Relaxed surfaces of OsCo24Pt23 (Cm)

Miller indices refer to the conventional cell with roughly a = 22.7 Å, b = 7.6 Å, c = 7.5 Å, beta = 90.0°. A slab's termination, or an adsorbate's site, needn't be the most stable one. Unless it was free, the lattice is the bulk crystal's, which may come from another functional.

A (311) slab (48 Co, 2 Os and 46 Pt atoms, net moment 117.3 μB), relaxed in r2SCAN with the first 48 atoms held:
96
Lattice="10.6353 0 0 2.5537 13.851 0 0 0 20.9834" pbc="T T F"
Pt 10.575 1.488 5.948
Co 2.623 1.535 6.024
Pt 5.216 1.499 5.992
Co 7.929 1.536 6.018
Pt 3.873 3.813 6.001
Pt 9.192 3.803 6.008
Co 1.259 3.869 6.037
Co 6.577 3.858 6.04
Pt 2.527 6.128 5.988
Pt 7.84 6.116 5.998
Co 5.222 6.159 6.023
Co 10.549 6.155 6.047
Pt 6.486 8.43 5.986
Pt 11.807 8.433 6.016
Co 3.88 8.481 6.04
Pt 10.466 10.738 5.992
Pt 5.143 10.772 5.984
Pt 9.119 13.046 6.005
Co 11.858 13.058 6.035
Co 9.19 8.492 6.059
Co 2.562 10.811 6.06
Co 7.865 10.772 6.053
Co 3.8 13.019 6.084
Co 6.512 13.06 6.06
Pt 1.348 2.326 8.123
Pt 6.653 2.32 8.135
Co 5.25 9.211 8.136
Co 3.878 11.586 8.111
Os 2.58 13.828 8.107
Pt 5.231 13.846 8.122
Co 5.317 0.009 8.163
Co 4.001 2.296 8.18
Co 9.313 2.273 8.157
Co 2.628 4.637 8.165
Pt 5.289 4.619 8.153
Pt 10.597 4.613 8.161
Co 7.941 4.659 8.185
Pt 3.929 6.926 8.164
Co 6.593 6.94 8.158
Pt 9.254 6.938 8.163
Co 11.905 6.929 8.154
Pt 2.59 9.234 8.159
Pt 7.924 9.249 8.19
Co 10.543 9.253 8.197
Pt 6.555 11.536 8.157
Co 9.228 11.51 8.195
Pt 11.864 11.521 8.156
Pt 10.506 13.84 8.162
Co 1.271 0.75 10.329
Co 6.588 0.768 10.328
Co 5.254 3.048 10.331
Pt 2.601 3.059 10.335
Pt 7.931 3.07 10.321
Co 10.57 3.054 10.345
Pt 1.254 5.375 10.334
Co 3.913 5.351 10.34
Pt 6.578 5.375 10.331
Co 9.224 5.371 10.338
Co 2.542 7.677 10.32
Pt 5.224 7.677 10.326
Pt 10.511 7.717 10.342
Pt 3.894 9.989 10.324
Co 11.796 9.98 10.327
Co 10.482 12.168 10.319
Pt 2.537 12.289 10.339
Co 5.206 12.262 10.34
Pt 7.88 12.297 10.295
Pt 3.943 0.741 10.352
Pt 9.25 0.734 10.35
Co 7.888 7.739 10.353
Co 6.589 9.971 10.364
Co 9.187 9.991 10.358
Co 2.637 1.546 12.449
Co 7.949 1.559 12.436
Co 1.277 3.871 12.441
Co 5.256 6.147 12.441
Co 10.578 6.172 12.434
Co 3.902 8.487 12.439
Co 9.183 8.528 12.37
Os 7.905 10.742 12.397
Co 2.55 10.788 12.439
Co 6.572 13.069 12.443
Pt 5.365 1.575 12.505
Pt 10.668 1.574 12.5
Pt 3.993 3.878 12.506
Co 6.596 3.879 12.458
Pt 9.305 3.887 12.503
Pt 2.657 6.196 12.491
Pt 7.968 6.198 12.492
Pt 6.593 8.477 12.521
Pt 11.946 8.504 12.481
Pt 5.257 10.804 12.524
Pt 10.574 10.773 12.508
Pt 3.941 13.114 12.487
Pt 9.27 13.109 12.473
Co 11.861 13.069 12.457

A (311) slab with H2O added as an adsorbate (48 Co, 2 H, 1 O, 2 Os and 46 Pt atoms, net moment 117.7 μB), relaxed in r2SCAN with the first 48 atoms held:
99
Lattice="10.6353 0 0 2.5537 13.851 0 0 0 20.9834" pbc="T T F"
Co 2.688 1.574 6.036
Pt 5.418 1.603 5.991
Co 7.998 1.586 6.038
Pt 10.728 1.602 6.003
Co 1.33 3.9 6.045
Pt 4.047 3.906 5.984
Co 6.648 3.906 6.025
Pt 9.362 3.913 5.99
Pt 2.71 6.223 5.99
Co 5.308 6.174 6.035
Pt 8.028 6.227 5.996
Co 3.957 8.514 6.038
Pt 6.65 8.505 5.972
Pt 11.999 8.534 6.006
Co 2.606 10.814 6.034
Pt 5.316 10.833 5.977
Pt 10.629 10.805 5.994
Pt 3.999 13.143 6.012
Co 6.625 13.099 6.041
Pt 9.324 13.139 6.025
Co 11.916 13.099 6.02
Co 10.634 6.197 6.051
Co 9.239 8.558 6.13
Os 7.966 10.761 6.097
Pt 3.988 0.769 8.138
Pt 9.288 0.755 8.126
Co 3.975 5.392 8.147
Pt 6.629 5.405 8.146
Co 9.296 5.404 8.145
Co 2.62 7.711 8.144
Pt 10.582 7.739 8.15
Co 7.961 7.758 8.139
Co 6.656 10.006 8.131
Pt 2.578 12.302 8.138
Co 1.326 0.768 8.191
Co 6.638 0.798 8.177
Pt 2.653 3.083 8.151
Co 5.319 3.092 8.151
Pt 7.98 3.089 8.16
Co 10.633 3.084 8.152
Pt 1.319 5.403 8.156
Pt 5.28 7.705 8.154
Pt 3.939 10.01 8.159
Co 9.272 10.026 8.167
Co 11.861 10.013 8.164
Co 10.539 12.212 8.197
Co 5.248 12.308 8.163
Pt 7.932 12.311 8.183
Pt 7.998 0.03 10.346
Co 5.366 0.062 10.331
Co 9.361 2.312 10.345
Pt 1.381 2.352 10.336
Co 4.047 2.352 10.325
Pt 10.655 4.646 10.319
Co 2.696 4.658 10.343
Pt 5.336 4.651 10.319
Co 7.996 4.691 10.323
Co 1.348 6.959 10.324
Pt 3.99 6.957 10.331
Co 6.664 6.978 10.331
Pt 9.315 6.963 10.323
Pt 2.642 9.26 10.327
Pt 7.957 9.264 10.281
Co 10.588 9.303 10.287
Co 9.301 11.511 10.298
Pt 6.606 11.569 10.335
Pt 11.915 11.551 10.325
Os 0.063 0.01 10.386
Pt 2.725 0.036 10.357
Pt 6.715 2.349 10.37
Co 5.317 9.256 10.352
Co 3.947 11.606 10.371
Co 1.314 3.893 12.441
Co 6.628 3.906 12.428
Co 10.607 6.183 12.439
Co 3.932 8.512 12.441
Co 9.24 8.524 12.418
Co 2.611 10.833 12.424
Co 7.914 10.774 12.442
Co 3.849 13.049 12.394
Co 6.534 13.089 12.432
Co 11.915 13.075 12.448
Pt 5.228 1.512 12.488
Pt 10.634 1.523 12.532
Co 2.65 1.589 12.466
Pt 3.933 3.852 12.498
Pt 9.259 3.852 12.473
Pt 2.582 6.162 12.506
Co 5.282 6.182 12.462
Pt 7.899 6.16 12.498
Pt 6.534 8.461 12.51
Pt 11.855 8.465 12.464
Pt 5.193 10.802 12.515
Pt 10.519 10.77 12.506
Pt 9.128 13.049 12.475
Co 7.938 1.577 12.58
O 7.87 1.57 14.713
H 7.364 0.785 14.966
H 8.772 1.436 15.032

A (311) slab with H2O added as an adsorbate (48 Co, 2 H, 1 O, 2 Os and 46 Pt atoms, net moment 117.8 μB), relaxed in r2SCAN with the first 48 atoms held:
99
Lattice="10.6353 0 0 2.5537 13.851 0 0 0 20.9834" pbc="T T F"
Pt 10.575 1.488 5.948
Co 2.623 1.535 6.024
Pt 5.216 1.499 5.992
Co 7.929 1.536 6.018
Pt 3.873 3.813 6.001
Pt 9.192 3.803 6.008
Co 1.259 3.869 6.037
Co 6.577 3.858 6.04
Pt 2.527 6.128 5.988
Pt 7.84 6.116 5.998
Co 5.222 6.159 6.023
Co 10.549 6.155 6.047
Pt 6.486 8.43 5.986
Pt 11.807 8.433 6.016
Co 3.88 8.481 6.04
Pt 10.466 10.738 5.992
Pt 5.143 10.772 5.984
Pt 9.119 13.046 6.005
Co 11.858 13.058 6.035
Co 9.19 8.492 6.059
Co 2.562 10.811 6.06
Co 7.865 10.772 6.053
Co 3.8 13.019 6.084
Co 6.512 13.06 6.06
Pt 1.348 2.326 8.123
Pt 6.653 2.32 8.135
Co 5.25 9.211 8.136
Co 3.878 11.586 8.111
Os 2.58 13.828 8.107
Pt 5.231 13.846 8.122
Co 5.317 0.009 8.163
Co 4.001 2.296 8.18
Co 9.313 2.273 8.157
Co 2.628 4.637 8.165
Pt 5.289 4.619 8.153
Pt 10.597 4.613 8.161
Co 7.941 4.659 8.185
Pt 3.929 6.926 8.164
Co 6.593 6.94 8.158
Pt 9.254 6.938 8.163
Co 11.905 6.929 8.154
Pt 2.59 9.234 8.159
Pt 7.924 9.249 8.19
Co 10.543 9.253 8.197
Pt 6.555 11.536 8.157
Co 9.228 11.51 8.195
Pt 11.864 11.521 8.156
Pt 10.506 13.84 8.162
Co 1.274 0.743 10.326
Pt 9.25 0.73 10.349
Co 6.59 0.759 10.329
Co 5.254 3.043 10.333
Pt 2.602 3.055 10.333
Pt 7.928 3.063 10.319
Co 10.572 3.051 10.344
Co 3.915 5.341 10.333
Pt 6.575 5.368 10.326
Co 9.229 5.364 10.346
Co 2.536 7.669 10.309
Pt 5.223 7.672 10.327
Co 7.889 7.74 10.35
Pt 3.894 9.987 10.324
Co 11.789 9.976 10.317
Co 10.482 12.167 10.317
Pt 2.538 12.286 10.339
Co 5.207 12.259 10.341
Pt 7.882 12.295 10.292
Pt 3.944 0.74 10.352
Pt 1.242 5.374 10.352
Pt 10.507 7.698 10.364
Co 6.591 9.965 10.364
Co 9.196 9.988 10.351
Co 7.946 1.547 12.436
Co 1.285 3.851 12.433
Co 5.265 6.134 12.446
Co 3.916 8.485 12.444
Co 9.18 8.528 12.361
Os 7.907 10.735 12.39
Co 2.551 10.801 12.444
Co 6.569 13.068 12.443
Co 2.638 1.541 12.451
Pt 5.366 1.567 12.506
Pt 10.668 1.565 12.498
Pt 3.994 3.869 12.508
Co 6.595 3.866 12.453
Pt 9.3 3.869 12.499
Pt 2.686 6.201 12.48
Pt 7.95 6.185 12.476
Co 10.596 6.18 12.539
Pt 6.593 8.472 12.527
Pt 11.983 8.522 12.461
Pt 5.262 10.801 12.528
Pt 10.575 10.768 12.507
Pt 3.943 13.111 12.489
Pt 9.263 13.096 12.48
Co 11.855 13.07 12.455
O 10.576 6.332 14.689
H 10.187 5.513 15.023
H 11.501 6.333 14.971

A (311) slab with NH3 added as an adsorbate (48 Co, 3 H, 1 N, 2 Os and 46 Pt atoms, net moment 117.4 μB), relaxed in r2SCAN with the first 48 atoms held:
100
Lattice="10.6353 0 0 2.5537 13.851 0 0 0 20.9834" pbc="T T F"
Pt 10.575 1.488 5.948
Co 2.623 1.535 6.024
Pt 5.216 1.499 5.992
Co 7.929 1.536 6.018
Pt 3.873 3.813 6.001
Pt 9.192 3.803 6.008
Co 1.259 3.869 6.037
Co 6.577 3.858 6.04
Pt 2.527 6.128 5.988
Pt 7.84 6.116 5.998
Co 5.222 6.159 6.023
Co 10.549 6.155 6.047
Pt 6.486 8.43 5.986
Pt 11.807 8.433 6.016
Co 3.88 8.481 6.04
Pt 10.466 10.738 5.992
Pt 5.143 10.772 5.984
Pt 9.119 13.046 6.005
Co 11.858 13.058 6.035
Co 9.19 8.492 6.059
Co 2.562 10.811 6.06
Co 7.865 10.772 6.053
Co 3.8 13.019 6.084
Co 6.512 13.06 6.06
Pt 1.348 2.326 8.123
Pt 6.653 2.32 8.135
Co 5.25 9.211 8.136
Co 3.878 11.586 8.111
Os 2.58 13.828 8.107
Pt 5.231 13.846 8.122
Co 5.317 0.009 8.163
Co 4.001 2.296 8.18
Co 9.313 2.273 8.157
Co 2.628 4.637 8.165
Pt 5.289 4.619 8.153
Pt 10.597 4.613 8.161
Co 7.941 4.659 8.185
Pt 3.929 6.926 8.164
Co 6.593 6.94 8.158
Pt 9.254 6.938 8.163
Co 11.905 6.929 8.154
Pt 2.59 9.234 8.159
Pt 7.924 9.249 8.19
Co 10.543 9.253 8.197
Pt 6.555 11.536 8.157
Co 9.228 11.51 8.195
Pt 11.864 11.521 8.156
Pt 10.506 13.84 8.162
Co 1.276 0.741 10.33
Pt 3.956 0.738 10.344
Pt 9.25 0.732 10.348
Co 6.587 0.759 10.321
Co 5.251 3.048 10.334
Pt 2.598 3.053 10.337
Pt 7.928 3.066 10.323
Co 10.568 3.051 10.345
Co 3.911 5.343 10.343
Pt 1.251 5.373 10.335
Pt 6.575 5.371 10.332
Co 9.221 5.367 10.338
Co 2.54 7.669 10.321
Pt 5.218 7.671 10.325
Co 7.884 7.73 10.344
Pt 10.514 7.72 10.335
Pt 3.895 9.986 10.316
Co 11.797 9.977 10.324
Co 10.471 12.155 10.302
Pt 2.537 12.285 10.339
Co 5.195 12.269 10.337
Pt 7.868 12.264 10.315
Co 6.6 9.967 10.379
Co 9.153 9.981 10.391
Co 9.176 8.515 12.349
Co 2.638 1.535 12.445
Co 7.946 1.561 12.439
Co 1.276 3.861 12.439
Co 5.246 6.138 12.44
Co 10.564 6.171 12.428
Co 3.887 8.481 12.429
Co 2.552 10.776 12.436
Co 6.554 13.078 12.43
Pt 5.362 1.566 12.506
Pt 10.666 1.57 12.498
Pt 3.99 3.87 12.511
Co 6.59 3.872 12.454
Pt 9.304 3.884 12.505
Pt 2.648 6.186 12.494
Pt 7.962 6.192 12.496
Pt 6.573 8.462 12.513
Pt 11.935 8.493 12.483
Pt 5.231 10.799 12.516
Os 7.898 10.772 12.496
Pt 10.594 10.779 12.497
Pt 3.933 13.113 12.499
Pt 9.29 13.118 12.464
Co 11.864 13.067 12.451
N 7.951 10.725 14.686
H 8.629 10.054 15.029
H 8.207 11.644 15.034
H 7.037 10.478 15.052
